Relaxed structures: P63mc BeO(10-10) on P-3m1 SrMg2As2(10-11)

6 cells of BeO(10-10) on 2 of SrMg2As2(10-11), with [0001] along [1-210]; the film is strained by +3.1% and +0.8% in the plane and −0.9% along its normal. The learned potential PET-MAD placed the film on the substrate, for up to three pairs of terminations. DFT then relaxed up to 6 Å on each side of the interface, with the rest of the substrate held and the rest of the film rigid, and the same atoms of each slab alone.

The interface (24 As, 84 Be, 24 Mg, 84 O and 12 Sr atoms), relaxed in r2SCAN+rVV10:
228
Lattice="4.402 0 0 0 16.6283 0 0 0 48" pbc="T T F"
Mg 2.199 4.292 6.578
Mg 4.4 12.606 6.578
As 4.401 5.594 6.991
As 2.2 13.909 6.991
Sr 2.199 7.932 7.257
Sr 4.4 16.247 7.257
As 2.199 1.861 7.49
As 4.4 10.175 7.49
Mg 4.401 3.101 8.328
Mg 2.2 11.416 8.328
Mg 4.401 6.01 9.636
Mg 2.2 14.324 9.636
As 2.199 7.33 10.384
As 4.4 15.645 10.384
Sr 2.199 1.328 10.657
Sr 4.4 9.642 10.657
As 4.401 3.625 10.926
As 2.2 11.939 10.926
Mg 2.201 4.927 11.647
Mg 0 13.241 11.647
Mg 2.201 7.78 13.035
Mg 0 16.094 13.035
As 2.201 0.765 13.795
As 0 9.079 13.795
Sr 0 3.07 14.035
Sr 2.201 11.384 14.035
As 2.201 5.376 14.276
As 0 13.69 14.276
Mg 0 6.675 15.035
Mg 2.201 14.989 15.035
Mg 2.201 1.213 16.423
Mg 0 9.528 16.423
As 0 2.513 17.183
As 2.201 10.827 17.183
Sr 2.201 4.818 17.423
Sr 0 13.132 17.423
As 0 7.124 17.664
As 2.201 15.438 17.664
Mg 0 0.109 18.423
Mg 2.201 8.423 18.423
Mg 0 2.961 19.811
Mg 2.201 11.276 19.811
As 2.21 4.282 20.546
As 4.39 12.563 20.534
Sr 0.031 6.594 20.847
Sr 2.156 14.882 20.805
As 4.298 0.553 21.043
As 2.287 8.873 21.107
Mg 2.072 1.859 21.776
Mg 0.111 10.187 21.826
Mg 2.067 4.76 23.128
Mg 0.057 13.095 23.106
As 2.113 14.327 23.972
As 0.09 6.019 24.118
Sr 4.065 16.607 24.213
As 1.734 2.3 24.353
Sr 2.5 8.296 24.394
As 0.419 10.665 24.459
Mg 3.905 3.546 24.936
Mg 2.599 11.962 25.052
O 3.522 0.48 26.942
Be 0.47 6.047 26.899
O 3.275 8.802 26.949
Be 0.432 11.512 26.934
O 3.537 3.28 26.965
O 3.258 11.6 26.983
O 3.447 14.341 27.044
O 3.342 6.05 27.054
Be 0.399 8.825 27.128
Be 0.561 14.327 27.088
Be 0.619 0.501 27.219
Be 0.669 3.242 27.19
Be 2.942 1.866 27.585
O 1.201 4.659 27.625
Be 2.865 4.684 27.64
O 1.097 7.441 27.578
Be 2.778 7.405 27.64
Be 2.738 10.185 27.636
O 1.137 12.925 27.602
O 1.232 15.727 27.632
Be 2.908 15.721 27.6
O 1.27 1.864 27.712
O 1.066 10.181 27.664
Be 2.82 12.994 27.675
O 3.413 1.875 29.234
Be 0.623 4.672 29.224
Be 0.579 7.414 29.215
Be 0.571 10.196 29.247
O 3.319 10.19 29.236
Be 0.598 12.94 29.217
O 3.393 15.742 29.249
Be 0.657 1.88 29.288
O 3.376 4.64 29.253
O 3.332 7.434 29.252
O 3.349 12.955 29.26
Be 0.636 15.718 29.255
O 1.183 0.482 29.976
Be 2.857 0.489 29.973
O 1.179 3.272 29.971
Be 2.852 3.264 29.974
O 1.153 6.043 29.954
Be 2.826 6.037 29.973
O 1.133 8.802 29.96
Be 2.804 8.805 29.982
O 1.14 11.574 29.966
Be 2.809 11.572 29.982
O 1.164 14.336 29.955
Be 2.837 14.349 29.977
Be 0.619 0.492 31.523
O 3.359 0.489 31.536
Be 0.619 3.263 31.523
O 3.359 3.26 31.536
Be 0.619 6.035 31.523
O 3.359 6.032 31.536
Be 0.619 8.806 31.523
O 3.359 8.803 31.536
Be 0.619 11.578 31.523
O 3.359 11.575 31.536
Be 0.619 14.349 31.523
O 3.359 14.346 31.536
O 1.158 1.875 32.278
Be 2.82 1.877 32.291
O 1.158 4.647 32.278
Be 2.82 4.649 32.291
O 1.158 7.418 32.278
Be 2.82 7.42 32.291
O 1.158 10.19 32.278
Be 2.82 10.191 32.291
O 1.158 12.961 32.278
Be 2.82 12.963 32.291
O 1.158 15.732 32.278
Be 2.82 15.734 32.291
Be 0.619 1.878 33.83
O 3.359 1.875 33.843
Be 0.619 4.649 33.83
O 3.359 4.646 33.843
Be 0.619 7.42 33.83
O 3.359 7.417 33.843
Be 0.619 10.192 33.83
O 3.359 10.189 33.843
Be 0.619 12.963 33.83
O 3.359 12.96 33.843
Be 0.619 15.735 33.83
O 3.359 15.732 33.843
O 1.158 0.49 34.585
Be 2.82 0.491 34.598
O 1.158 3.261 34.585
Be 2.82 3.263 34.598
O 1.158 6.033 34.585
Be 2.82 6.034 34.598
O 1.158 8.804 34.585
Be 2.82 8.806 34.598
O 1.158 11.575 34.585
Be 2.82 11.577 34.598
O 1.158 14.347 34.585
Be 2.82 14.348 34.598
Be 0.619 0.492 36.137
O 3.359 0.489 36.15
Be 0.619 3.263 36.137
O 3.359 3.26 36.15
Be 0.619 6.035 36.137
O 3.359 6.032 36.15
Be 0.619 8.806 36.137
O 3.359 8.803 36.15
Be 0.619 11.578 36.137
O 3.359 11.574 36.15
Be 0.619 14.349 36.137
O 3.359 14.346 36.15
O 1.158 1.875 36.892
Be 2.82 1.877 36.905
O 1.158 4.647 36.892
Be 2.82 4.649 36.905
O 1.158 7.418 36.892
Be 2.82 7.42 36.905
O 1.158 10.19 36.892
Be 2.82 10.191 36.905
O 1.158 12.961 36.892
Be 2.82 12.963 36.905
O 1.158 15.732 36.892
Be 2.82 15.734 36.905
Be 0.635 1.877 38.453
O 3.364 1.876 38.462
Be 0.635 4.649 38.453
O 3.364 4.647 38.462
Be 0.635 7.42 38.453
O 3.364 7.419 38.462
Be 0.635 10.191 38.453
O 3.364 10.19 38.462
Be 0.635 12.963 38.453
O 3.364 12.961 38.462
Be 0.635 15.734 38.453
O 3.364 15.733 38.462
O 1.167 0.491 39.177
Be 2.81 0.491 39.163
O 1.167 3.263 39.177
Be 2.81 3.262 39.163
O 1.167 6.034 39.177
Be 2.81 6.034 39.163
O 1.167 8.806 39.177
Be 2.81 8.805 39.163
O 1.167 11.577 39.177
Be 2.81 11.576 39.163
O 1.167 14.348 39.177
Be 2.81 14.348 39.163
Be 0.644 0.492 40.834
O 3.365 0.492 40.792
Be 0.644 3.263 40.834
O 3.365 3.263 40.792
Be 0.644 6.035 40.834
O 3.365 6.034 40.792
Be 0.644 8.806 40.834
O 3.365 8.806 40.792
Be 0.644 11.577 40.834
O 3.365 11.577 40.792
Be 0.644 14.349 40.834
O 3.365 14.348 40.792
Be 2.688 1.878 41.231
Be 2.688 4.649 41.231
Be 2.688 7.421 41.231
Be 2.688 10.192 41.231
Be 2.688 12.963 41.231
Be 2.688 15.735 41.231
O 1.194 1.877 41.433
O 1.194 4.649 41.433
O 1.194 7.42 41.433
O 1.194 10.191 41.433
O 1.194 12.963 41.433
O 1.194 15.734 41.433

The strained slab of P63mc BeO(10-10) alone (84 Be and 84 O atoms), relaxed in r2SCAN+rVV10:
168
Lattice="4.402 0 0 0 16.6283 0 0 0 28" pbc="T T F"
O 3.366 0.48 6.773
O 3.366 3.251 6.773
O 3.366 6.023 6.773
O 3.366 8.794 6.773
O 3.366 11.566 6.773
O 3.366 14.337 6.773
Be 0.456 0.48 6.966
Be 0.456 3.251 6.966
Be 0.456 6.023 6.966
Be 0.456 8.794 6.966
Be 0.456 11.566 6.966
Be 0.456 14.337 6.966
O 1.132 1.866 7.411
Be 2.815 1.866 7.363
O 1.132 4.637 7.411
Be 2.815 4.637 7.363
O 1.132 7.409 7.411
Be 2.815 7.409 7.363
O 1.132 10.18 7.411
Be 2.815 10.18 7.363
O 1.132 12.951 7.411
Be 2.815 12.951 7.363
O 1.132 15.723 7.411
Be 2.815 15.723 7.363
Be 0.581 1.866 9.043
O 3.339 1.865 9.034
Be 0.581 4.637 9.043
O 3.339 4.637 9.034
Be 0.581 7.409 9.043
O 3.339 7.408 9.034
Be 0.581 10.18 9.043
O 3.339 10.179 9.034
Be 0.581 12.951 9.043
O 3.339 12.951 9.034
Be 0.581 15.723 9.043
O 3.339 15.723 9.034
O 1.133 0.48 9.748
O 1.133 3.252 9.748
O 1.133 6.023 9.749
O 1.133 8.794 9.748
O 1.133 11.566 9.748
O 1.133 14.337 9.749
Be 2.81 0.48 9.756
Be 2.81 3.251 9.756
Be 2.81 6.022 9.756
Be 2.81 8.793 9.756
Be 2.81 11.565 9.756
Be 2.81 14.336 9.756
Be 0.593 0.481 11.309
O 3.333 0.478 11.322
O 3.333 3.25 11.322
Be 0.593 3.253 11.309
Be 0.593 6.024 11.309
O 3.333 6.021 11.322
Be 0.593 8.796 11.309
O 3.333 8.793 11.322
Be 0.593 11.567 11.309
O 3.333 11.564 11.322
Be 0.593 14.338 11.309
O 3.333 14.335 11.322
O 1.132 1.865 12.064
Be 2.794 1.867 12.077
O 1.132 4.636 12.064
Be 2.794 4.638 12.077
O 1.132 7.408 12.064
Be 2.794 7.409 12.077
O 1.132 10.179 12.064
Be 2.794 10.181 12.077
O 1.132 12.95 12.064
Be 2.794 12.952 12.077
O 1.132 15.722 12.064
Be 2.794 15.723 12.077
Be 0.593 1.867 13.616
O 3.333 1.864 13.629
Be 0.593 4.638 13.616
O 3.333 4.636 13.629
Be 0.593 7.41 13.616
O 3.333 7.407 13.629
Be 0.593 10.181 13.616
O 3.333 10.178 13.629
O 3.333 12.95 13.629
Be 0.593 12.953 13.616
Be 0.593 15.724 13.616
O 3.333 15.721 13.629
O 1.132 0.479 14.371
Be 2.794 0.481 14.384
O 1.132 3.251 14.371
Be 2.794 3.252 14.384
O 1.132 6.022 14.371
Be 2.794 6.024 14.384
O 1.132 8.793 14.371
Be 2.794 8.795 14.384
O 1.132 11.565 14.371
Be 2.794 11.566 14.384
O 1.132 14.336 14.371
Be 2.794 14.338 14.384
Be 0.593 0.481 15.923
O 3.333 0.478 15.936
O 3.333 3.25 15.936
Be 0.593 3.253 15.923
Be 0.593 6.024 15.923
O 3.333 6.021 15.936
Be 0.593 8.796 15.923
O 3.333 8.793 15.936
Be 0.593 11.567 15.923
O 3.333 11.564 15.936
Be 0.593 14.338 15.923
O 3.333 14.335 15.936
O 1.132 1.865 16.678
Be 2.794 1.867 16.691
O 1.132 4.636 16.678
Be 2.794 4.638 16.691
O 1.132 7.408 16.678
Be 2.794 7.409 16.691
O 1.132 10.179 16.678
Be 2.794 10.181 16.691
O 1.132 12.95 16.678
Be 2.794 12.952 16.691
O 1.132 15.722 16.678
Be 2.794 15.723 16.691
Be 0.609 1.867 18.239
O 3.338 1.865 18.248
Be 0.609 4.638 18.239
O 3.338 4.637 18.248
Be 0.609 7.409 18.239
O 3.338 7.408 18.248
Be 0.609 10.181 18.239
O 3.338 10.18 18.248
Be 0.609 12.952 18.239
O 3.338 12.951 18.248
Be 0.609 15.723 18.239
O 3.338 15.722 18.248
Be 2.784 0.48 18.95
Be 2.784 3.252 18.95
Be 2.784 6.023 18.95
Be 2.784 8.794 18.95
Be 2.784 11.566 18.95
Be 2.784 14.337 18.95
O 1.141 0.481 18.963
O 1.141 3.252 18.963
O 1.141 6.024 18.963
O 1.141 8.795 18.963
O 1.141 11.566 18.963
O 1.141 14.338 18.963
Be 0.618 0.481 20.62
O 3.34 0.481 20.578
Be 0.618 3.253 20.62
O 3.34 3.252 20.578
Be 0.618 6.024 20.62
O 3.34 6.024 20.578
Be 0.618 8.795 20.62
O 3.34 8.795 20.578
Be 0.618 11.567 20.62
O 3.34 11.566 20.578
Be 0.618 14.338 20.62
O 3.34 14.338 20.578
Be 2.662 1.867 21.017
Be 2.662 4.639 21.017
Be 2.662 7.41 21.017
Be 2.662 10.181 21.017
Be 2.662 12.953 21.017
Be 2.662 15.724 21.017
O 1.168 1.867 21.219
O 1.168 4.638 21.219
O 1.168 7.409 21.219
O 1.168 10.181 21.219
O 1.168 12.952 21.219
O 1.168 15.723 21.219
